Relaxed structures from a DFT study of Cu at the coincidence interface of Mo(110) with β-Si3N4(0001)

They can include metastable forms and reference structures, such as a clean host or a free molecule. Learned potentials proposed many of the starting structures, and made any amorphous part.

A slab (CuMo90N64Si48), relaxed in r2SCAN with the first 43 atoms held:
203
Lattice="0 7.7175 0 -13.6428 0 0 0 0 36.51" pbc="T T F"
N -2.222 1.028 15.489
N -11.529 1.501 15.456
N -6.637 1.457 15.515
Si -1.19 2.458 15.539
N -9.056 4.964 15.523
N -4.761 5.199 15.489
N -13.46 5.405 15.544
Si -8.401 1.648 15.637
Si -4.013 3.615 15.604
N -2.261 3.849 15.639
Si -1.586 5.47 15.646
Si -10.848 7.625 15.613
Si -7.99 6.339 15.655
N -9.079 0.025 15.752
Si -12.052 2.371 16.849
Si -2.784 0.249 16.934
Si -5.623 1.343 16.92
N -0.108 2.521 16.851
Si -5.175 6.053 16.932
N -4.514 7.683 16.855
N -8.998 2.539 17.006
N -4.45 2.666 16.996
N -11.335 4.028 17.02
Si -9.538 4.213 17.011
Si -12.49 5.491 16.966
N -6.906 6.341 17.044
N -11.491 6.929 17.059
N -2.11 6.243 17.164
Mo -10.009 7.399 18.808
Mo -0.08 2.378 18.908
Mo -10.734 2.497 18.911
Mo -8.019 2.453 18.875
Mo -2.741 2.455 18.899
Mo -0.84 5.131 18.929
Mo -3.559 5.167 18.913
Mo -12.633 7.645 18.93
Mo -7.268 7.608 18.887
Mo -5.392 2.706 18.978
Mo -6.336 5.132 18.998
Mo -1.684 7.586 19.049
Mo -4.545 7.692 19.109
Mo -11.815 4.852 19.179
Mo -9.018 5.067 19.243
N -2.434 3.65 6.494
N -9.184 0.046 6.737
N -1.882 0.26 6.771
Cu -0.077 0.8 6.792
N -11.858 1.298 6.92
N -6.691 1.448 6.918
N -9.144 4.939 6.915
N -4.843 5.227 6.887
Si -11.016 7.543 6.851
Si -3.963 3.889 7.07
Si -8.276 1.447 7.162
N -0.095 5.163 7.153
Si -8.335 6.306 7.152
Si -1.199 6.495 7.222
Si -1.059 3.728 7.319
N -4.598 0.029 8.208
Si -5.649 1.453 8.234
Si -5.322 6.108 8.209
Si -2.872 0.15 8.29
Si -12.079 2.278 8.285
N -0.231 2.614 8.334
N -4.506 2.805 8.327
N -11.393 3.872 8.253
Si -9.622 4.082 8.267
N -8.984 2.429 8.372
Si -12.426 5.255 8.395
N -7.101 6.368 8.352
N -11.414 6.665 8.37
N -2.172 6.279 8.579
N -2.291 1.022 9.727
N -2.28 3.845 9.707
N -9.121 0.008 9.768
N -11.658 1.422 9.763
N -6.612 1.49 9.772
Si -8.377 1.624 9.829
Si -1.256 2.414 9.771
Si -4.094 3.688 9.771
N -9.113 4.875 9.789
N -4.858 5.274 9.753
Si -8.069 6.297 9.827
Si -10.893 7.547 9.791
N -13.427 5.321 9.858
Si -1.557 5.439 9.911
N -4.572 0.012 11.187
Si -2.818 0.19 11.197
Si -5.618 1.436 11.196
Si -12.121 2.28 11.197
N -0.252 2.415 11.198
N -4.541 2.839 11.221
N -11.397 3.886 11.228
Si -9.63 4.067 11.233
Si -5.303 6.12 11.196
N -8.88 2.469 11.26
Si -12.427 5.312 11.277
N -7.069 6.303 11.253
N -2.062 6.311 11.31
N -11.372 6.724 11.261
N -2.286 1.026 12.637
N -11.611 1.445 12.636
Si -1.235 2.442 12.649
N -4.813 5.26 12.643
N -9.089 0.028 12.726
N -6.602 1.469 12.653
Si -8.365 1.635 12.708
Si -4.04 3.675 12.673
N -2.274 3.863 12.67
N -9.105 4.909 12.673
N -13.428 5.347 12.711
Si -1.557 5.471 12.744
Si -8.047 6.321 12.713
Si -10.847 7.572 12.699
N -4.565 0.001 14.105
Si -2.807 0.191 14.081
Si -5.61 1.428 14.088
Si -12.101 2.323 14.052
N -8.864 2.482 14.148
N -0.224 2.451 14.064
N -4.522 2.813 14.112
N -11.381 3.932 14.142
Si -9.604 4.088 14.127
Si -12.422 5.354 14.134
Si -5.285 6.103 14.091
N -7.044 6.313 14.149
N -2.079 6.305 14.175
N -11.357 6.758 14.16
Mo -11.741 1.158 21.085
Mo -9.004 1.202 21.11
Mo -1.758 3.776 21.105
Mo -13.568 6.318 21.148
Mo -6.294 1.241 21.184
Mo -3.562 1.245 21.162
Mo -0.847 1.193 21.208
Mo -12.668 3.71 21.193
Mo -7.189 3.77 21.232
Mo -4.474 3.814 21.184
Mo -10.84 6.347 21.19
Mo -2.661 6.339 21.179
Mo -8.093 6.414 21.231
Mo -5.404 6.361 21.187
Mo -9.902 3.726 21.253
Mo -13.573 2.465 23.394
Mo -10.839 2.469 23.404
Mo -8.106 2.48 23.422
Mo -5.372 2.493 23.407
Mo -2.655 2.499 23.402
Mo -11.758 5.055 23.41
Mo -9.029 5.064 23.43
Mo -6.299 5.059 23.419
Mo -3.564 5.067 23.401
Mo -0.835 5.051 23.394
Mo -12.654 7.619 23.406
Mo -9.943 7.637 23.399
Mo -7.205 7.643 23.4
Mo -4.472 7.64 23.413
Mo -1.747 7.633 23.392
Mo -11.753 1.197 25.629
Mo -9.022 1.201 25.642
Mo -6.293 1.206 25.641
Mo -3.561 1.204 25.629
Mo -0.835 1.201 25.624
Mo -12.66 3.77 25.632
Mo -9.934 3.771 25.634
Mo -7.201 3.776 25.643
Mo -4.472 3.778 25.641
Mo -1.744 3.773 25.627
Mo -13.573 6.345 25.63
Mo -10.842 6.347 25.643
Mo -2.652 6.347 25.633
Mo -8.115 6.351 25.645
Mo -5.382 6.355 25.639
Mo -13.571 2.486 27.871
Mo -10.843 2.49 27.879
Mo -8.116 2.488 27.879
Mo -5.381 2.487 27.878
Mo -2.653 2.486 27.873
Mo -11.753 5.059 27.874
Mo -9.022 5.064 27.882
Mo -6.293 5.06 27.88
Mo -3.564 5.059 27.875
Mo -0.836 5.06 27.875
Mo -12.663 7.634 27.875
Mo -9.936 7.633 27.878
Mo -7.203 7.635 27.881
Mo -4.474 7.631 27.877
Mo -1.747 7.632 27.874
Mo -11.756 1.203 30.003
Mo -9.025 1.204 30.006
Mo -6.293 1.2 30.003
Mo -3.561 1.203 30.005
Mo -0.836 1.203 30.003
Mo -12.66 3.775 30.005
Mo -9.936 3.773 30.005
Mo -7.201 3.776 30.004
Mo -4.469 3.775 30.003
Mo -1.742 3.775 29.999
Mo -13.572 6.346 30.002
Mo -10.843 6.349 30.007
Mo -8.116 6.345 30.005
Mo -5.383 6.348 30.004
Mo -2.654 6.349 30.001

A slab (CuMo90N64Si48), relaxed in r2SCAN with the first 43 atoms held:
203
Lattice="0 7.7175 0 -13.6428 0 0 0 0 36.51" pbc="T T F"
N -2.222 1.028 15.489
N -11.529 1.501 15.456
N -6.637 1.457 15.515
Si -1.19 2.458 15.539
N -9.056 4.964 15.523
N -4.761 5.199 15.489
N -13.46 5.405 15.544
Si -8.401 1.648 15.637
Si -4.013 3.615 15.604
N -2.261 3.849 15.639
Si -1.586 5.47 15.646
Si -10.848 7.625 15.613
Si -7.99 6.339 15.655
N -9.079 0.025 15.752
Si -12.052 2.371 16.849
Si -2.784 0.249 16.934
Si -5.623 1.343 16.92
N -0.108 2.521 16.851
Si -5.175 6.053 16.932
N -4.514 7.683 16.855
N -8.998 2.539 17.006
N -4.45 2.666 16.996
N -11.335 4.028 17.02
Si -9.538 4.213 17.011
Si -12.49 5.491 16.966
N -6.906 6.341 17.044
N -11.491 6.929 17.059
N -2.11 6.243 17.164
Mo -10.009 7.399 18.808
Mo -0.08 2.378 18.908
Mo -10.734 2.497 18.911
Mo -8.019 2.453 18.875
Mo -2.741 2.455 18.899
Mo -0.84 5.131 18.929
Mo -3.559 5.167 18.913
Mo -12.633 7.645 18.93
Mo -7.268 7.608 18.887
Mo -5.392 2.706 18.978
Mo -6.336 5.132 18.998
Mo -1.684 7.586 19.049
Mo -4.545 7.692 19.109
Mo -11.815 4.852 19.179
Mo -9.018 5.067 19.243
N -2.38 4.243 6.623
N -9.045 0.03 6.736
Cu -6.926 4.079 6.685
N -2.049 7.71 6.689
N -11.534 1.431 6.885
N -6.672 1.873 6.928
N -8.883 4.782 6.945
N -5.142 5.107 6.931
Si -8.009 6.214 6.897
Si -3.973 3.986 7.145
Si -1.629 6.143 7.062
Si -10.721 0.077 7.169
Si -8.251 1.51 7.17
N -0.085 5.211 7.15
Si -0.931 3.74 7.312
N -4.64 0.039 8.18
Si -2.859 0.073 8.221
Si -5.616 1.502 8.236
Si -12.071 2.278 8.226
N -11.399 3.916 8.228
N -0.229 2.562 8.287
N -4.37 2.792 8.313
Si -9.619 4.073 8.289
Si -5.379 6.148 8.281
N -11.334 6.691 8.344
N -8.996 2.413 8.414
Si -12.437 5.312 8.37
N -7.098 6.462 8.404
N -2.323 6.182 8.637
N -2.281 0.976 9.684
N -11.68 1.432 9.746
Si -1.246 2.361 9.746
N -2.236 3.812 9.739
N -9.133 0.039 9.798
N -6.596 1.53 9.757
Si -4.027 3.681 9.805
N -9.124 4.896 9.786
N -4.873 5.241 9.76
N -13.413 5.374 9.841
Si -8.087 6.326 9.818
Si -10.89 7.578 9.84
Si -8.372 1.641 9.857
Si -1.557 5.436 9.918
Si -2.809 0.172 11.173
Si -5.606 1.427 11.197
Si -12.129 2.286 11.19
N -0.251 2.4 11.183
N -4.521 2.824 11.224
N -11.399 3.892 11.217
Si -9.635 4.084 11.238
Si -5.316 6.108 11.206
N -4.573 7.713 11.167
N -8.871 2.491 11.273
Si -12.431 5.317 11.274
N -7.081 6.312 11.252
N -2.058 6.298 11.323
N -11.373 6.728 11.269
N -2.289 1.019 12.619
N -11.607 1.451 12.629
N -6.598 1.469 12.646
Si -1.237 2.433 12.639
N -4.821 5.249 12.644
N -9.089 0.038 12.729
Si -8.361 1.644 12.717
Si -4.034 3.668 12.683
N -2.272 3.858 12.675
N -9.113 4.921 12.676
N -13.426 5.342 12.707
Si -8.048 6.328 12.717
Si -10.845 7.581 12.711
Si -1.556 5.466 12.752
Si -2.804 0.192 14.077
Si -5.609 1.424 14.091
Si -12.102 2.323 14.052
N -0.225 2.446 14.055
N -8.86 2.489 14.149
N -4.522 2.808 14.114
N -11.381 3.932 14.138
Si -9.606 4.092 14.131
Si -12.423 5.352 14.136
Si -5.285 6.1 14.095
N -7.044 6.316 14.147
N -4.564 7.716 14.096
N -2.078 6.305 14.175
N -11.359 6.758 14.159
Mo -11.741 1.158 21.086
Mo -9.004 1.203 21.109
Mo -1.758 3.776 21.105
Mo -13.568 6.318 21.148
Mo -6.293 1.241 21.184
Mo -3.562 1.245 21.162
Mo -0.847 1.193 21.207
Mo -12.668 3.71 21.193
Mo -7.189 3.77 21.231
Mo -4.474 3.814 21.184
Mo -10.84 6.348 21.19
Mo -2.661 6.339 21.179
Mo -8.093 6.414 21.231
Mo -5.403 6.361 21.187
Mo -9.902 3.726 21.253
Mo -13.572 2.465 23.394
Mo -10.839 2.469 23.404
Mo -8.105 2.48 23.422
Mo -5.372 2.493 23.407
Mo -2.655 2.498 23.402
Mo -11.758 5.055 23.41
Mo -9.028 5.064 23.43
Mo -6.298 5.059 23.419
Mo -3.563 5.067 23.401
Mo -0.834 5.051 23.394
Mo -12.654 7.618 23.406
Mo -9.942 7.637 23.399
Mo -7.204 7.643 23.4
Mo -4.472 7.64 23.413
Mo -1.746 7.632 23.392
Mo -11.752 1.196 25.629
Mo -9.021 1.2 25.642
Mo -6.292 1.206 25.641
Mo -3.56 1.203 25.629
Mo -0.834 1.201 25.624
Mo -12.659 3.769 25.631
Mo -9.933 3.77 25.634
Mo -7.2 3.775 25.643
Mo -4.471 3.777 25.641
Mo -1.743 3.772 25.627
Mo -13.572 6.344 25.629
Mo -10.841 6.346 25.643
Mo -2.651 6.346 25.633
Mo -8.114 6.35 25.645
Mo -5.381 6.354 25.639
Mo -13.57 2.485 27.87
Mo -10.842 2.489 27.879
Mo -8.115 2.487 27.879
Mo -5.38 2.486 27.878
Mo -2.652 2.485 27.873
Mo -11.752 5.058 27.873
Mo -9.021 5.063 27.882
Mo -6.292 5.059 27.88
Mo -3.563 5.058 27.875
Mo -0.835 5.059 27.875
Mo -12.662 7.632 27.875
Mo -9.935 7.632 27.878
Mo -7.202 7.634 27.881
Mo -4.473 7.63 27.877
Mo -1.746 7.631 27.874
Mo -11.755 1.202 30.003
Mo -9.024 1.203 30.005
Mo -6.292 1.199 30.003
Mo -3.56 1.202 30.005
Mo -0.835 1.202 30.003
Mo -12.659 3.774 30.005
Mo -9.935 3.772 30.005
Mo -7.2 3.775 30.004
Mo -4.468 3.774 30.003
Mo -1.741 3.774 29.999
Mo -13.571 6.345 30.002
Mo -10.842 6.348 30.007
Mo -8.115 6.344 30.005
Mo -5.382 6.347 30.004
Mo -2.653 6.348 30.001

A slab (CuMo89N64Si48), relaxed in r2SCAN with the first 43 atoms held:
202
Lattice="0 7.7175 0 -13.6428 0 0 0 0 36.51" pbc="T T F"
N -2.222 1.028 15.489
N -11.529 1.501 15.456
N -6.637 1.457 15.515
Si -1.19 2.458 15.539
N -9.056 4.964 15.523
N -4.761 5.199 15.489
N -13.46 5.405 15.544
Si -8.401 1.648 15.637
Si -4.013 3.615 15.604
N -2.261 3.849 15.639
Si -1.586 5.47 15.646
Si -10.848 7.625 15.613
Si -7.99 6.339 15.655
N -9.079 0.025 15.752
Si -12.052 2.371 16.849
Si -2.784 0.249 16.934
Si -5.623 1.343 16.92
N -0.108 2.521 16.851
Si -5.175 6.053 16.932
N -4.514 7.683 16.855
N -8.998 2.539 17.006
N -4.45 2.666 16.996
N -11.335 4.028 17.02
Si -9.538 4.213 17.011
Si -12.49 5.491 16.966
N -6.906 6.341 17.044
N -11.491 6.929 17.059
N -2.11 6.243 17.164
Mo -10.009 7.399 18.808
Mo -0.08 2.378 18.908
Mo -10.734 2.497 18.911
Mo -8.019 2.453 18.875
Mo -2.741 2.455 18.899
Mo -0.84 5.131 18.929
Mo -3.559 5.167 18.913
Mo -12.633 7.645 18.93
Mo -7.268 7.608 18.887
Mo -5.392 2.706 18.978
Mo -6.336 5.132 18.998
Mo -1.684 7.586 19.049
Mo -4.545 7.692 19.109
Mo -11.815 4.852 19.179
Mo -9.018 5.067 19.243
N -2.41 3.798 6.497
N -9.098 0.029 6.713
N -1.875 0.228 6.807
N -11.558 1.437 6.895
N -6.64 1.445 6.903
N -9.15 4.947 6.907
N -4.887 5.223 6.893
Si -10.786 0.058 7.145
Si -8.218 1.483 7.145
Si -3.953 3.922 7.079
N -0.085 5.213 7.129
Si -8.269 6.264 7.15
Si -1.35 6.43 7.172
Si -0.991 3.717 7.252
N -4.593 0.026 8.236
Si -5.609 1.452 8.236
Si -12.099 2.283 8.239
Si -5.3 6.111 8.23
Si -2.848 0.13 8.268
N -0.217 2.624 8.312
N -4.47 2.807 8.322
N -11.4 3.898 8.256
Si -9.632 4.082 8.262
N -11.386 6.698 8.35
N -8.932 2.447 8.364
Si -12.441 5.278 8.379
N -7.088 6.366 8.372
N -2.233 6.222 8.601
N -2.277 1.004 9.722
Si -1.247 2.4 9.744
N -2.271 3.824 9.748
N -9.125 0.025 9.761
N -11.676 1.431 9.753
N -6.596 1.494 9.769
Si -8.353 1.641 9.827
Si -4.068 3.679 9.781
N -9.121 4.884 9.785
N -4.857 5.258 9.765
N -13.419 5.353 9.848
Si -8.071 6.301 9.833
Si -10.896 7.574 9.832
Si -1.565 5.426 9.913
N -4.567 0.004 11.194
Si -2.807 0.184 11.187
Si -5.607 1.429 11.198
Si -12.131 2.286 11.191
N -0.251 2.417 11.191
N -4.537 2.831 11.228
N -11.397 3.889 11.229
Si -9.633 4.071 11.231
Si -5.298 6.114 11.199
N -8.873 2.476 11.256
Si -12.431 5.311 11.273
N -7.071 6.307 11.255
N -2.06 6.304 11.318
N -11.371 6.725 11.268
N -2.283 1.023 12.634
N -11.609 1.448 12.632
Si -1.235 2.44 12.641
N -4.817 5.254 12.648
N -9.089 0.032 12.725
N -6.601 1.466 12.653
Si -8.361 1.639 12.706
Si -4.037 3.67 12.676
N -2.274 3.861 12.685
N -9.107 4.912 12.673
N -13.426 5.346 12.71
Si -1.559 5.468 12.746
Si -8.046 6.323 12.715
Si -10.847 7.578 12.706
Si -12.103 2.324 14.05
N -4.564 0 14.108
Si -2.805 0.191 14.077
Si -5.608 1.426 14.087
N -0.224 2.45 14.062
N -8.862 2.483 14.147
N -4.523 2.81 14.117
N -11.38 3.932 14.144
Si -9.604 4.088 14.126
Si -12.423 5.352 14.132
Si -5.284 6.102 14.091
N -7.044 6.314 14.151
N -2.078 6.306 14.178
N -11.358 6.758 14.162
Mo -11.74 1.158 21.087
Mo -9.004 1.202 21.111
Mo -1.758 3.775 21.104
Mo -13.568 6.318 21.147
Mo -6.294 1.242 21.184
Mo -3.563 1.244 21.164
Mo -0.848 1.193 21.208
Mo -12.669 3.71 21.193
Mo -7.188 3.769 21.231
Mo -4.475 3.814 21.184
Mo -10.842 6.348 21.188
Mo -2.662 6.337 21.18
Mo -8.092 6.414 21.231
Mo -5.407 6.362 21.186
Mo -9.901 3.727 21.255
Mo -13.573 2.465 23.394
Mo -10.842 2.467 23.403
Mo -8.106 2.478 23.42
Mo -5.374 2.492 23.413
Mo -2.657 2.499 23.403
Mo -11.759 5.054 23.408
Mo -9.033 5.061 23.425
Mo -6.3 5.059 23.422
Mo -3.562 5.068 23.395
Mo -0.836 5.05 23.392
Mo -12.655 7.617 23.407
Mo -9.942 7.634 23.4
Mo -7.204 7.643 23.405
Mo -4.472 7.64 23.412
Mo -1.746 7.632 23.39
Mo -11.755 1.196 25.626
Mo -9.027 1.204 25.64
Mo -6.294 1.205 25.636
Mo -3.56 1.198 25.627
Mo -0.836 1.199 25.621
Mo -12.661 3.769 25.628
Mo -9.928 3.769 25.639
Mo -7.207 3.779 25.642
Mo -4.472 3.776 25.638
Mo -1.746 3.769 25.627
Mo -13.575 6.342 25.626
Mo -10.843 6.347 25.643
Mo -5.38 6.349 25.637
Mo -2.661 6.345 25.637
Mo -8.117 6.352 25.643
Mo -5.37 2.506 27.84
Mo -7.218 7.614 27.844
Mo -13.571 2.481 27.871
Mo -10.844 2.496 27.87
Mo -8.088 2.472 27.9
Mo -2.655 2.477 27.874
Mo -11.753 5.059 27.87
Mo -9.022 5.067 27.883
Mo -6.294 5.059 27.881
Mo -3.567 5.054 27.874
Mo -0.839 5.055 27.871
Mo -12.666 7.635 27.876
Mo -9.937 7.64 27.879
Mo -4.505 7.645 27.897
Mo -1.749 7.622 27.865
Mo -11.747 1.202 30.008
Mo -9.085 1.239 29.999
Cu -6.295 1.202 29.957
Mo -3.51 1.164 29.997
Mo -0.851 1.197 30.008
Mo -4.51 3.744 29.982
Mo -12.657 3.755 29.998
Mo -9.923 3.782 30.003
Mo -7.246 3.815 29.993
Mo -1.754 3.774 29.984
Mo -10.836 6.346 29.992
Mo -5.342 6.302 29.992
Mo -2.674 6.337 29.998
Mo -13.579 6.361 29.995
Mo -8.081 6.37 29.983
